Relaxed structures: P4/mbm Nb3B2(110) on Cmc21 Bi2SiO5(110)

3 cells of Nb3B2(110) on 2 of Bi2SiO5(110), with [001] along [1-12]; the film is strained by +3.2% and −4.2% in the plane and +0.6% along its normal. The learned potential PET-MAD placed the film on the substrate, for up to three pairs of terminations. DFT then relaxed up to 6 Å on each side of the interface, with the rest of the substrate held and the rest of the film rigid, and the same atoms of each slab alone.

The interface (36 B, 32 Bi, 54 Nb, 80 O and 16 Si atoms), relaxed in r2SCAN+rVV10:
218
Lattice="5.3101 8.0458 0 -5.3101 8.0458 0 0 0 48" pbc="T T F"
Bi -0.464 4.346 7.181
Bi -0.464 12.392 7.181
O -1.99 5.763 7.67
O 3.321 5.762 7.67
O -1.61 2.759 7.772
O -1.61 10.805 7.772
O 0.659 3.653 8.787
O -2.108 8.29 8.802
O 3.202 8.29 8.802
O 0.659 11.699 8.787
Si -2.257 6.719 8.948
Si 3.053 6.719 8.948
Bi -0.267 1.537 8.974
Bi -0.267 9.583 8.974
O -3.795 6.429 9.512
O 1.515 6.429 9.512
O -1.166 6.163 10.072
O -1.166 14.208 10.072
Bi 2.441 3.776 10.295
Bi 2.441 11.821 10.295
Si 0.353 6.205 10.687
Si 0.353 14.251 10.687
O -1.209 2.148 10.784
O -1.209 10.194 10.784
O -3.881 10.09 10.975
O 1.429 10.09 10.975
O 0.705 4.795 11.365
O 0.705 12.841 11.365
O -4.89 7.441 11.708
O 0.42 7.441 11.708
Bi -2.664 8.382 11.856
Bi 2.646 8.382 11.856
Bi -0.008 2.786 12.533
Bi -0.008 10.832 12.533
O -2.263 3.943 12.603
O -2.263 11.989 12.603
O -1.204 9.143 13.416
O 4.106 9.143 13.416
O -2.263 6.556 13.547
O 3.047 6.556 13.547
O -3.86 9.107 13.514
O 1.451 9.107 13.514
Si -2.372 4.976 13.831
Si 2.939 4.976 13.831
Bi 0.021 7.507 14.167
Bi 0.021 15.553 14.167
O 1.522 4.688 14.63
O 1.522 12.733 14.63
O -1.133 4.599 14.874
O -1.133 12.645 14.874
Bi -2.634 9.825 15.337
Bi 2.676 9.825 15.337
Si 0.284 4.311 15.673
Si 0.284 12.356 15.673
O 0.392 2.731 15.957
O -1.204 8.225 15.991
O 4.106 8.225 15.991
O 0.392 10.777 15.957
O -3.86 8.19 16.089
O 1.451 8.19 16.089
O 0.392 5.344 16.901
O 0.392 13.39 16.901
Bi -2.634 6.472 17.032
Bi 2.676 6.472 17.032
Bi 0.021 0.957 17.614
Bi 0.021 9.003 17.614
O -2.263 10.131 17.745
O 3.047 10.131 17.745
O -1.204 7.285 18.557
O 4.106 7.285 18.557
O -2.263 4.699 18.689
O 3.047 4.699 18.689
O -3.859 7.25 18.655
O 1.451 7.25 18.655
Si -2.372 11.165 18.973
Si 2.939 11.165 18.973
Bi 0.021 5.65 19.309
Bi 0.021 13.696 19.309
O 1.522 2.83 19.772
O 1.522 10.876 19.772
O -1.133 2.742 20.016
O -1.133 10.788 20.016
Bi -2.634 7.968 20.479
Bi 2.676 7.968 20.479
Si 0.284 2.453 20.815
Si 0.284 10.499 20.815
O 0.392 0.874 21.099
O -1.204 6.368 21.132
O 4.106 6.368 21.132
O 0.392 8.919 21.099
O -3.859 6.332 21.23
O 1.451 6.332 21.23
O 0.357 3.516 22.008
O 0.4 11.496 22.084
Bi -2.572 4.672 22.177
Bi 2.658 4.675 22.171
Bi 0.106 7.104 22.793
Bi -0.027 15.196 22.772
O -2.288 8.153 22.905
O 3.055 8.181 22.938
O -2.181 10.8 23.573
O -1.137 13.434 23.629
O -1.176 5.433 23.667
O 1.42 5.422 23.737
O 3.224 10.739 23.838
O 1.523 13.277 23.941
Si -2.337 9.273 24.042
Si 3.025 9.188 24.199
Bi -0.053 11.796 24.253
Bi 0.136 3.793 24.355
O -3.739 9.046 24.882
O 1.573 8.993 25.023
O -1.058 9.028 25.072
O 4.312 8.634 25.164
Bi -2.412 6.041 25.631
Si 0.41 0.787 26.008
Si 0.261 8.967 26.026
O -0.971 4.592 26.154
Bi -2.758 11.73 26.692
O 0.165 7.573 26.83
O 0.21 2.093 26.947
O -4.458 7.65 27.015
Bi 2.315 6.819 27.102
Bi 3.324 10.832 27.079
O 0.315 10.144 27.151
O 1.813 12.754 27.178
O -1.861 6.583 27.833
O -0.898 14.014 27.861
Nb 0.48 12.886 28.747
Nb -3.236 7.755 28.791
Nb -1.326 10.294 28.759
Nb 1.174 2.332 29.008
Nb -0.478 7.58 29.009
Nb -2.199 5.031 29.122
Nb 4.756 7.585 29.116
Nb 3.086 4.918 29.246
Nb 1.299 10.178 29.198
Nb -1.42 2.299 30.011
Nb 0.417 4.949 30.001
Nb 2.174 7.649 30.007
B -4.031 6.291 30.463
B -2.254 8.999 30.5
B -0.481 11.652 30.525
B 0.277 3.037 31.406
B -1.249 4.207 31.411
B 2.042 5.73 31.441
Nb -1.871 6.696 31.428
B 0.509 6.868 31.413
B 3.832 8.407 31.426
Nb -4.415 8.583 31.395
Nb -0.107 9.366 31.42
Nb -2.649 11.262 31.445
Nb 1.67 12.046 31.427
B 2.291 9.553 31.464
Nb -0.86 13.951 31.455
B -4.022 6.296 32.356
B -2.27 8.984 32.365
B -0.478 11.647 32.378
Nb -1.368 2.277 33.029
Nb 0.394 4.954 33.024
Nb 2.167 7.638 33.031
Nb 1.28 2.283 33.636
Nb -2.258 4.953 33.632
Nb 3.054 4.955 33.636
Nb -0.49 7.629 33.634
Nb 4.825 7.645 33.633
Nb 1.288 10.308 33.644
Nb -3.141 7.637 34.263
Nb -1.371 10.319 34.263
Nb 0.399 13.001 34.263
B -0.485 3.614 34.908
B 1.285 6.296 34.908
B 3.055 8.978 34.908
Nb -0.099 1.331 35.84
Nb 1.671 4.013 35.84
B -3.278 5.756 35.84
Nb -0.873 5.896 35.84
Nb 3.441 6.695 35.84
B -1.508 8.438 35.84
Nb 0.897 8.578 35.84
B -3.003 9.522 35.841
B 0.262 11.12 35.84
Nb 2.667 11.259 35.84
B -1.233 12.204 35.841
B 0.537 14.886 35.841
B -0.485 3.615 36.755
B 1.285 6.297 36.755
B 3.055 8.979 36.755
Nb -3.141 7.639 37.417
Nb -1.371 10.32 37.417
Nb 0.399 13.002 37.417
Nb 1.294 2.257 38.059
Nb 3.064 4.939 38.059
Nb -2.263 4.976 38.056
Nb 4.834 7.62 38.059
Nb -0.493 7.658 38.056
Nb 1.277 10.34 38.056
Nb -1.371 2.274 38.669
Nb 0.399 4.956 38.669
Nb 2.169 7.638 38.669
B -4.025 6.297 39.207
B -2.255 8.979 39.207
B -0.485 11.661 39.207
B 0.238 3.111 40.08
B -1.206 4.12 40.078
B 2.008 5.793 40.08
B 0.564 6.802 40.078
B 3.778 8.475 40.08
B 2.334 9.483 40.078
Nb -1.892 6.754 40.281
Nb -4.386 8.521 40.285
Nb -0.122 9.436 40.281
Nb -2.616 11.202 40.285
Nb 1.648 12.118 40.281
Nb -0.846 13.884 40.285
B -4.023 6.298 40.912
B -2.253 8.98 40.912
B -0.483 11.662 40.912

The strained slab of P4/mbm Nb3B2(110) alone (36 B and 54 Nb atoms), relaxed in r2SCAN+rVV10:
90
Lattice="5.3101 8.0458 0 -5.3101 8.0458 0 0 0 25.6" pbc="T T F"
Nb -2.842 7.429 6.726
Nb -1.072 10.111 6.726
Nb 0.698 12.793 6.726
Nb -1.985 4.8 7.112
Nb -0.215 7.482 7.112
Nb -3.698 10.058 7.112
Nb 1.555 10.164 7.112
Nb -1.928 12.74 7.112
Nb -0.158 15.422 7.112
Nb -1.071 2.065 7.901
Nb 0.698 4.747 7.901
Nb 2.468 7.429 7.901
B -3.727 6.088 8.465
B -1.957 8.77 8.465
B -0.187 11.452 8.465
B 0.572 2.83 9.351
B -0.946 3.981 9.351
B 2.342 5.512 9.351
Nb -1.571 6.479 9.381
B 0.825 6.663 9.35
B 4.112 8.194 9.351
Nb -4.113 8.379 9.381
Nb 0.199 9.161 9.381
B 2.594 9.345 9.35
Nb -2.342 11.06 9.381
Nb 1.969 11.843 9.381
Nb -0.573 13.742 9.381
B -3.727 6.088 10.322
B -1.957 8.77 10.322
B -0.187 11.452 10.322
Nb -1.072 2.065 10.954
Nb 0.698 4.747 10.954
Nb 2.468 7.429 10.954
Nb -1.952 4.741 11.575
Nb -0.182 7.423 11.575
Nb -3.731 10.116 11.575
Nb 1.588 10.105 11.575
Nb -1.961 12.798 11.575
Nb -0.191 15.48 11.575
Nb -2.842 7.429 12.201
Nb -1.072 10.111 12.201
Nb 0.698 12.793 12.201
B -0.186 3.406 12.847
B 1.584 6.088 12.847
B 3.354 8.77 12.847
Nb 0.2 1.123 13.779
Nb 1.97 3.805 13.779
B -2.979 5.548 13.778
Nb -0.574 5.687 13.778
Nb 3.74 6.487 13.779
B -1.209 8.23 13.778
Nb 1.196 8.369 13.778
B -2.704 9.314 13.78
B 0.561 10.912 13.778
Nb 2.966 11.051 13.778
B -0.934 11.996 13.78
B 0.836 14.678 13.78
B -0.186 3.407 14.694
B 1.584 6.089 14.694
B 3.354 8.77 14.694
Nb -2.842 7.43 15.356
Nb -1.072 10.112 15.356
Nb 0.698 12.794 15.356
Nb -1.964 4.768 15.995
Nb -0.194 7.45 15.995
Nb -3.717 10.094 15.997
Nb 1.576 10.132 15.995
Nb -1.947 12.776 15.997
Nb -0.177 15.458 15.997
Nb -1.072 2.066 16.608
Nb 0.698 4.747 16.608
Nb 2.468 7.429 16.608
B -3.726 6.089 17.145
B -1.956 8.771 17.145
B -0.186 11.453 17.145
B 0.537 2.902 18.018
B -0.907 3.911 18.017
B 2.307 5.584 18.018
B 0.863 6.593 18.017
B 4.077 8.266 18.018
B 2.633 9.275 18.017
Nb -1.593 6.546 18.22
Nb -4.087 8.312 18.224
Nb 0.177 9.228 18.22
Nb -2.317 10.994 18.224
Nb 1.947 11.91 18.22
Nb -0.547 13.676 18.224
B -3.724 6.09 18.851
B -1.954 8.772 18.851
B -0.184 11.454 18.851

The interface (36 B, 32 Bi, 54 Nb, 80 O and 16 Si atoms), relaxed in r2SCAN+rVV10:
218
Lattice="5.3101 8.0458 0 -5.3101 8.0458 0 0 0 48" pbc="T T F"
Bi -0.464 4.346 6.909
Bi -0.464 12.392 6.909
O -1.99 5.763 7.398
O 3.321 5.762 7.398
O -1.61 2.759 7.499
O -1.61 10.805 7.499
O 0.659 3.653 8.514
O -2.108 8.29 8.53
O 3.202 8.29 8.53
O 0.659 11.699 8.514
Bi -0.267 1.537 8.701
Si -2.257 6.719 8.676
Si 3.053 6.719 8.676
Bi -0.267 9.583 8.701
O -3.795 6.429 9.24
O 1.515 6.429 9.24
O -1.166 6.163 9.8
O -1.166 14.208 9.8
Bi 2.441 3.776 10.023
Bi 2.441 11.821 10.023
Si 0.353 6.205 10.414
Si 0.353 14.251 10.414
O -1.209 2.148 10.512
O -1.209 10.194 10.512
O -3.881 10.09 10.702
O 1.429 10.09 10.702
O 0.705 4.795 11.093
O 0.705 12.841 11.093
O -4.89 7.441 11.436
O 0.42 7.441 11.436
Bi -2.664 8.382 11.584
Bi 2.646 8.382 11.584
Bi -0.008 2.786 12.26
O -2.263 3.943 12.331
Bi -0.008 10.832 12.26
O -2.263 11.989 12.331
O -1.204 9.143 13.143
O 4.106 9.143 13.143
O -3.86 9.107 13.241
O 1.451 9.107 13.241
O -2.263 6.556 13.275
O 3.047 6.556 13.275
Si -2.372 4.976 13.559
Si 2.939 4.976 13.559
Bi 0.021 7.507 13.895
Bi 0.021 15.553 13.895
O 1.522 4.688 14.358
O 1.522 12.733 14.358
O -1.133 4.599 14.602
O -1.133 12.645 14.602
Bi -2.634 9.825 15.065
Bi 2.676 9.825 15.065
Si 0.284 4.311 15.401
Si 0.284 12.356 15.401
O 0.392 2.731 15.685
O -1.204 8.225 15.718
O 4.106 8.225 15.718
O 0.392 10.777 15.685
O -3.86 8.19 15.816
O 1.451 8.19 15.816
O 0.392 5.344 16.629
O 0.392 13.39 16.629
Bi -2.634 6.472 16.76
Bi 2.676 6.472 16.76
Bi 0.021 0.957 17.342
Bi 0.021 9.003 17.342
O -2.263 10.131 17.472
O 3.047 10.131 17.472
O -1.204 7.285 18.285
O 4.106 7.285 18.285
O -2.263 4.699 18.416
O 3.047 4.699 18.416
O -3.859 7.25 18.383
O 1.451 7.25 18.383
Si -2.372 11.165 18.701
Si 2.939 11.165 18.701
Bi 0.021 5.65 19.037
Bi 0.021 13.696 19.037
O 1.522 2.83 19.499
O 1.522 10.876 19.499
O -1.133 2.742 19.744
O -1.133 10.788 19.744
Bi -2.634 7.968 20.206
Bi 2.676 7.968 20.206
Si 0.284 2.453 20.543
Si 0.284 10.499 20.543
O 0.392 0.874 20.827
O 0.392 8.919 20.827
O -1.204 6.368 20.86
O 4.106 6.368 20.86
O -3.859 6.332 20.958
O 1.451 6.332 20.958
O 0.373 3.429 21.836
O 0.354 11.539 21.758
Bi -2.68 4.637 21.944
Bi 2.797 4.63 21.85
Bi 0.06 7.078 22.469
Bi 0.152 15.231 22.511
O -2.743 8.351 22.562
O 3.138 8.279 22.764
O -1.199 13.453 23.325
O -1.152 5.414 23.377
O 1.538 5.347 23.532
O 1.417 13.437 23.482
O -2.186 10.871 23.566
O 3.125 10.898 23.59
Si -2.449 9.305 23.819
Bi 0.009 3.825 23.99
Si 2.988 9.335 23.966
Bi 0.08 11.903 24.166
O -1.085 8.598 24.455
O 1.523 9.016 24.676
O -3.757 9.183 24.879
O 4.223 9.084 25.095
Bi 2.931 6.134 25.248
Si 0.209 8.409 25.455
O -0.611 13.171 25.775
O 0.498 6.884 25.897
Si 0.304 1.097 25.964
Bi -2.958 6.719 26.229
O 1.902 4.842 26.695
O -0.23 9.242 26.726
O -4.859 7.815 26.896
O 0.393 2.298 27.069
O -0.968 4.854 27.538
O 1.726 13.287 27.593
Bi 2.285 10.226 27.69
Bi -0.449 11.737 27.702
Nb 0.555 5.951 27.883
Nb 2.068 3.369 28.141
Nb -1.364 8.563 28.231
Nb -4.103 8.604 28.849
Nb -0.562 3.322 28.928
Nb -2.297 5.894 28.96
B 2.132 7.147 29.602
B 0.409 9.874 29.588
B -1.419 12.632 29.636
B 1.145 2.446 30.32
B -2.425 7.841 30.344
Nb 2.587 9.406 30.331
B -0.328 1.352 30.395
Nb 1.763 4.939 30.376
B -0.592 5.153 30.45
B -3.907 6.771 30.425
Nb 4.305 6.804 30.358
Nb 0.011 7.611 30.359
Nb -1.762 10.306 30.355
Nb 0.814 12.226 30.39
B -2.072 4.087 30.481
B 0.459 9.947 31.344
B 2.181 7.222 31.365
B -1.335 12.615 31.37
Nb -0.47 3.231 31.961
Nb -2.245 5.944 31.989
Nb -4.01 8.621 31.955
Nb 0.417 5.913 32.602
Nb -1.346 8.606 32.58
Nb 3.96 8.589 32.562
Nb -3.127 11.281 32.585
Nb 2.191 11.283 32.564
Nb 0.413 13.971 32.561
Nb 3.078 5.917 33.215
Nb 1.311 8.606 33.213
Nb -0.461 11.282 33.223
B 0.41 1.895 33.856
B -1.36 4.573 33.864
B -3.13 7.264 33.858
Nb 0.808 4.182 34.782
B 1.443 6.725 34.782
Nb -0.962 6.864 34.782
B 2.938 7.809 34.783
B -0.327 9.407 34.782
Nb -2.732 9.546 34.782
Nb 3.574 10.346 34.782
B 1.168 10.491 34.783
B -2.097 12.089 34.782
Nb 1.804 13.028 34.782
B -0.602 13.173 34.783
Nb 0.034 15.71 34.782
B 0.42 1.901 35.714
B -1.35 4.583 35.714
B -3.12 7.265 35.714
Nb 3.089 5.926 36.339
Nb 1.319 8.608 36.339
Nb -0.451 11.29 36.339
Nb 0.42 5.922 36.945
Nb -1.35 8.604 36.945
Nb -3.12 11.286 36.945
Nb 3.958 8.597 37.026
Nb 2.188 11.279 37.026
Nb 0.418 13.961 37.026
Nb -0.458 3.257 37.587
Nb -2.228 5.939 37.587
Nb -3.998 8.621 37.587
B 2.217 7.263 38.173
B 0.447 9.945 38.173
B -1.323 12.627 38.173
Nb 1.792 4.957 39.104
Nb 0.022 7.639 39.104
Nb -1.748 10.321 39.104
B -0.322 1.394 39.157
B 1.175 2.48 39.164
B -2.092 4.076 39.157
B -0.595 5.162 39.164
B -3.862 6.758 39.157
B -2.365 7.843 39.164
Nb 4.284 6.766 39.256
Nb 2.514 9.447 39.256
Nb 0.744 12.129 39.256
B 2.137 7.193 39.908
B 0.367 9.875 39.908
B -1.403 12.557 39.908
Nb -0.427 3.309 40.597
Nb -2.197 5.99 40.597
Nb -3.967 8.672 40.597
Nb 0.43 5.925 41.242
Nb -1.34 8.607 41.242
Nb -3.11 11.289 41.242

The strained slab of P4/mbm Nb3B2(110) alone (36 B and 54 Nb atoms), relaxed in r2SCAN+rVV10:
90
Lattice="5.3101 8.0458 0 -5.3101 8.0458 0 0 0 26.88" pbc="T T F"
Nb 2.004 3.17 6.926
Nb 0.231 5.851 6.926
Nb -1.535 8.537 6.927
Nb -0.555 3.301 7.589
Nb -2.325 5.982 7.589
Nb -4.095 8.664 7.589
B 2.012 7.15 8.312
B 0.241 9.832 8.312
B -1.529 12.514 8.312
B -0.469 1.355 9.017
B 1.033 2.457 9.035
B -2.239 4.037 9.017
B -0.737 5.139 9.036
B -4.009 6.719 9.016
Nb 4.156 6.719 8.982
B -2.506 7.821 9.035
Nb 2.385 9.401 8.982
Nb 0.615 12.082 8.982
Nb 1.659 4.928 9.08
Nb -0.111 7.61 9.08
Nb -1.882 10.292 9.08
B 2.065 7.216 10.064
B 0.295 9.898 10.064
B -1.475 12.58 10.064
Nb -0.61 3.217 10.617
Nb -2.38 5.899 10.617
Nb -4.15 8.581 10.617
Nb 3.827 8.57 11.197
Nb 2.056 11.252 11.197
Nb 0.286 13.934 11.197
Nb 2.044 3.2 11.264
Nb 0.274 5.881 11.264
Nb -1.496 8.563 11.264
Nb 2.954 5.894 11.883
Nb 1.184 8.576 11.883
Nb -0.586 11.258 11.884
B 0.272 1.861 12.512
B -1.498 4.543 12.512
B -3.268 7.225 12.512
Nb 0.675 4.155 13.44
B 1.309 6.697 13.44
Nb -1.095 6.837 13.44
B 2.805 7.782 13.441
B -0.461 9.379 13.44
Nb -2.865 9.519 13.44
Nb 3.44 10.318 13.441
B 1.035 10.464 13.441
B -2.231 12.061 13.44
Nb 1.67 13 13.441
B -0.735 13.146 13.441
Nb -0.1 15.682 13.441
B 0.286 1.874 14.372
B -1.484 4.556 14.372
B -3.254 7.238 14.372
Nb 2.955 5.899 14.997
Nb 1.185 8.581 14.997
Nb -0.585 11.262 14.997
Nb 2.057 3.213 15.603
Nb 0.287 5.895 15.603
Nb -1.483 8.577 15.603
Nb 3.824 8.569 15.685
Nb 2.054 11.251 15.685
Nb 0.284 13.933 15.685
Nb -0.592 3.23 16.245
Nb -2.362 5.912 16.245
Nb -4.132 8.594 16.245
B 2.084 7.236 16.831
B 0.314 9.918 16.831
B -1.456 12.6 16.831
B -0.456 1.367 17.815
B 1.042 2.452 17.822
B -2.226 4.048 17.815
Nb 1.658 4.929 17.762
B -0.729 5.134 17.822
B -3.996 6.731 17.815
Nb -0.112 7.611 17.762
B -2.498 7.816 17.822
Nb -1.882 10.293 17.762
Nb 4.151 6.738 17.914
Nb 2.381 9.42 17.914
Nb 0.611 12.102 17.914
B 2.004 7.166 18.567
B 0.233 9.848 18.567
B -1.537 12.53 18.567
Nb -0.56 3.281 19.256
Nb -2.33 5.963 19.256
Nb -4.1 8.645 19.256
Nb 2.067 3.216 19.901
Nb 0.297 5.898 19.901
Nb -1.473 8.58 19.901
